Relaxed structures: Fm-3m Au(111) on Fm-3m Ag(111)

1 cell of Au(111) on 1 of Ag(111), with [01-1] along [10-1]; the film is strained by −0.7% and −0.7% in the plane and +1.0% along its normal. The learned potential PET-MAD placed the film on the substrate, for up to three pairs of terminations. DFT then relaxed up to 6 Å on each side of the interface, with the rest of the substrate held and the rest of the film rigid, and the same atoms of each slab alone.

The interface (Ag5Au5), relaxed in r2SCAN+rVV10:
10
Lattice="2.8869 0 0 -1.4434 2.5001 0 0 0 34.56" pbc="T T F"
Ag 0.001 1.666 6.555
Ag 1.445 2.496 8.914
Ag 1.443 0.833 11.264
Ag -0.002 1.675 13.615
Ag -0.001 0.011 15.959
Au 1.445 0.849 18.325
Au 0.019 1.675 20.724
Au 0.033 0.001 23.099
Au 1.481 0.833 25.498
Au 0.037 1.668 27.956

The slab of Fm-3m Ag(111) alone (Ag5), relaxed in r2SCAN+rVV10:
5
Lattice="2.8869 0 0 -1.4434 2.5001 0 0 0 23.04" pbc="T T F"
Ag 0.001 1.666 6.811
Ag 1.445 2.496 9.17
Ag 1.443 0.833 11.52
Ag 0.001 1.672 13.867
Ag -0.001 0.006 16.229

The strained slab of Fm-3m Au(111) alone (Au5), relaxed in r2SCAN+rVV10:
5
Lattice="2.8869 0 0 -1.4434 2.5001 0 0 0 23.04" pbc="T T F"
Au 1.417 0.864 6.724
Au -0.021 1.696 9.139
Au 0.004 0.021 11.522
Au 1.451 0.852 13.921
Au 0.007 1.687 16.378
